Relaxed structures: R-3m AgScO2(01-12) on P42/mnm SnO2(100)

3 cells of AgScO2(01-12) on 4 of SnO2(100), with [2-1-10] along [001]; the film is strained by +0.2% and −1.9% in the plane and +1.1% along its normal. The learned potential PET-MAD placed the film on the substrate, for up to three pairs of terminations. DFT then relaxed up to 6 Å on each side of the interface, with the rest of the substrate held and the rest of the film rigid, and the same atoms of each slab alone.

The interface (21 Ag, 106 O, 21 Sc and 32 Sn atoms), relaxed in r2SCAN+rVV10:
180
Lattice="3.2048 0 0 0 19.0078 0 0 0 50.4" pbc="T T F"
O 3.204 1.725 6.692
O 3.204 6.477 6.692
O 3.204 11.229 6.692
O 3.204 15.981 6.692
Sn 1.601 2.321 7.727
Sn 1.601 7.073 7.727
Sn 1.601 11.825 7.727
Sn 1.601 16.577 7.727
O 0 3.425 8.586
O 0 8.177 8.586
O 0 12.929 8.586
O 0 17.681 8.586
O 1.601 0.973 9.244
O 1.601 5.725 9.244
O 1.601 10.477 9.244
O 1.601 15.229 9.244
Sn 3.203 0.005 10.128
Sn 3.203 4.757 10.128
Sn 3.203 9.509 10.128
Sn 3.203 14.261 10.128
O 1.601 3.822 11.036
O 1.601 8.574 11.036
O 1.601 13.326 11.036
O 1.601 18.078 11.036
O 0 1.451 11.588
O 0 6.203 11.588
O 0 10.955 11.588
O 0 15.707 11.588
Sn 1.602 2.376 12.5
Sn 1.602 7.128 12.5
Sn 1.602 11.88 12.5
Sn 1.602 16.632 12.5
O 0 3.3 13.424
O 0 8.052 13.424
O 0 12.803 13.424
O 0 17.555 13.424
O 1.602 0.923 13.953
O 1.602 5.676 13.953
O 1.602 10.427 13.953
O 1.602 15.179 13.953
Sn 0 0 14.876
Sn 0 4.752 14.876
Sn 0 9.504 14.876
Sn 0 14.256 14.876
O 1.602 3.828 15.8
O 1.602 8.58 15.8
O 1.602 13.332 15.8
O 1.602 18.084 15.8
O 0 1.452 16.329
O 0 6.204 16.329
O 0 10.956 16.329
O 0 15.708 16.329
Sn 1.602 2.376 17.252
Sn 1.602 7.128 17.252
Sn 1.602 11.88 17.252
Sn 1.602 16.632 17.252
O 0 3.3 18.176
O 0 8.052 18.176
O 0 12.803 18.176
O 0 17.555 18.176
O 1.602 0.923 18.705
O 1.602 5.676 18.705
O 1.602 10.427 18.705
O 1.602 15.179 18.705
Sn 0 0 19.628
Sn 0 4.752 19.628
Sn 0 9.504 19.628
Sn 0 14.256 19.628
O 1.603 8.549 20.484
O 1.602 3.861 20.557
O 1.603 13.307 20.568
O 1.602 18.126 20.583
O 0 1.529 20.986
O 0 6.171 21.06
O 0 15.75 21.092
O 3.203 10.888 21.171
Sn 1.602 2.384 21.923
Sn 1.602 7.113 21.937
Sn 1.603 16.678 22.047
Sn 1.6 11.842 22.085
O 0 8.082 22.739
O 0 3.275 22.936
O 3.203 12.794 22.95
O 0 17.588 23.02
O 1.602 0.924 23.275
O 1.602 5.636 23.389
O 1.602 15.23 23.481
O 1.603 10.425 23.682
Sn 0 0.197 24.349
Sn 0 4.695 24.337
Sn 0 9.258 24.393
Sn 0 14.28 24.387
O 1.603 8.073 24.996
O 1.603 13.381 25.327
O 1.603 18.593 25.505
O 0 1.855 25.643
O 1.603 4.398 25.616
O 0 15.478 26.145
O 0 9.579 26.453
Sc 1.603 1.399 26.876
Sc 1.603 8.262 27.064
Sc 1.603 14.521 27.123
Ag 0 11.467 27.224
Ag 0.001 17.38 27.171
Ag 3.204 4.846 27.511
O 0 7.07 27.684
O 0 0.415 27.884
O 0 13.399 27.857
O 1.603 2.485 28.82
O 1.603 8.806 29.115
O 1.603 15.204 29.115
Sc 0 1.293 29.699
Sc 0 7.606 29.736
Ag 1.603 17.178 29.735
Ag 1.602 4.359 29.77
Ag 1.603 10.79 29.768
Sc 0 13.992 29.8
O 1.603 0.146 30.395
O 1.603 6.354 30.389
O 1.603 12.766 30.416
O 0 1.829 31.813
O 0 8.165 31.813
O 0 14.501 31.813
Sc 1.603 0.622 32.425
Ag 0.002 3.79 32.423
Sc 1.603 6.958 32.425
Ag 0.002 10.126 32.423
Sc 1.603 13.294 32.425
Ag 0.002 16.462 32.423
O 0.002 5.75 33.036
O 0.002 12.086 33.036
O 0.002 18.422 33.036
O 1.602 1.052 34.498
O 1.602 7.388 34.498
O 1.602 13.724 34.498
Ag 1.604 3.013 35.108
Sc 0.001 6.181 35.11
Ag 1.604 9.349 35.108
Sc 0.001 12.517 35.11
Ag 1.604 15.685 35.108
Sc 0.001 18.853 35.11
O 1.604 4.973 35.721
O 1.604 11.309 35.721
O 1.604 17.645 35.721
O 0 0.275 37.183
O 0 6.611 37.183
O 0 12.947 37.183
Ag 0.002 2.236 37.793
Sc 1.603 5.404 37.795
Ag 0.002 8.572 37.793
Sc 1.603 11.74 37.795
Ag 0.002 14.908 37.793
Sc 1.603 18.076 37.795
O 0.002 4.196 38.406
O 0.002 10.532 38.406
O 0.002 16.868 38.406
O 1.603 5.904 39.825
O 1.603 12.24 39.825
O 1.603 18.576 39.825
Ag 1.604 1.53 40.403
Ag 1.604 7.866 40.403
Ag 1.604 14.202 40.403
Sc 0.001 4.738 40.48
Sc 0.001 11.073 40.48
Sc 0.001 17.409 40.48
O 1.605 3.479 41.038
O 1.605 9.815 41.038
O 1.605 16.151 41.038
O 0 5.133 42.542
O 0 11.469 42.542
O 0 17.805 42.542
Sc 1.606 3.763 43.043
Sc 1.606 10.098 43.043
Sc 1.606 16.434 43.043
Ag 0.002 0.797 43.052
Ag 0.002 7.133 43.052
Ag 0.002 13.469 43.052
O 0.003 2.744 43.693
O 0.003 9.08 43.693
O 0.003 15.416 43.693

The strained slab of R-3m AgScO2(01-12) alone (21 Ag, 42 O and 21 Sc atoms), relaxed in r2SCAN+rVV10:
84
Lattice="3.2048 0 0 0 19.0078 0 0 0 30.24" pbc="T T F"
O 0.001 3.262 6.544
O 0.001 9.598 6.545
O 0.001 15.934 6.544
Sc 1.604 2.239 7.18
Ag 0.001 5.201 7.203
Sc 1.604 8.575 7.18
Ag 0.001 11.537 7.203
Sc 1.603 14.911 7.18
Ag 0.001 17.873 7.203
O 0.001 0.865 7.685
O 0.001 7.202 7.685
O 0.001 13.538 7.685
O 1.603 2.527 9.185
O 1.604 8.863 9.185
O 1.603 15.199 9.185
Sc 0.001 1.27 9.75
Sc 0.001 7.606 9.75
Sc 0.001 13.942 9.75
Ag 1.603 4.479 9.811
Ag 1.604 10.815 9.811
Ag 1.603 17.151 9.811
O 1.603 0.101 10.4
O 1.604 6.437 10.4
O 1.603 12.774 10.4
O 0 1.817 11.824
O 0 8.153 11.824
O 0 14.489 11.824
Sc 1.604 0.61 12.436
Ag 0.002 3.778 12.434
Sc 1.604 6.946 12.436
Ag 0.002 10.114 12.434
Sc 1.604 13.282 12.436
Ag 0.002 16.45 12.434
O 0.002 5.737 13.047
O 0.002 12.073 13.047
O 0.002 18.409 13.047
O 1.603 1.04 14.509
O 1.603 7.376 14.509
O 1.603 13.712 14.509
Ag 1.605 3.001 15.119
Sc 0.002 6.169 15.121
Ag 1.605 9.337 15.119
Sc 0.002 12.505 15.121
Ag 1.605 15.673 15.119
Sc 0.002 18.841 15.121
O 1.605 4.961 15.732
O 1.605 11.296 15.732
O 1.605 17.633 15.732
O 0 0.263 17.194
O 0 6.599 17.194
O 0 12.935 17.194
Ag 0.002 2.224 17.803
Sc 1.604 5.392 17.806
Ag 0.002 8.56 17.803
Sc 1.604 11.728 17.806
Ag 0.002 14.896 17.803
Sc 1.604 18.064 17.806
O 0.002 4.184 18.417
O 0.002 10.52 18.417
O 0.002 16.855 18.417
O 1.604 5.892 19.836
O 1.604 12.228 19.836
O 1.604 18.564 19.836
Ag 1.604 1.518 20.414
Ag 1.604 7.854 20.414
Ag 1.604 14.19 20.414
Sc 0.002 4.725 20.491
Sc 0.002 11.061 20.491
Sc 0.002 17.397 20.491
O 1.605 3.467 21.049
O 1.605 9.803 21.049
O 1.605 16.139 21.049
O 0.001 5.121 22.553
O 0.001 11.457 22.553
O 0.001 17.793 22.553
Ag 0.003 0.785 23.063
Sc 1.607 3.75 23.054
Ag 0.003 7.121 23.063
Sc 1.607 10.086 23.054
Ag 0.003 13.457 23.063
Sc 1.607 16.422 23.054
O 0.003 2.731 23.704
O 0.003 9.067 23.704
O 0.003 15.403 23.704
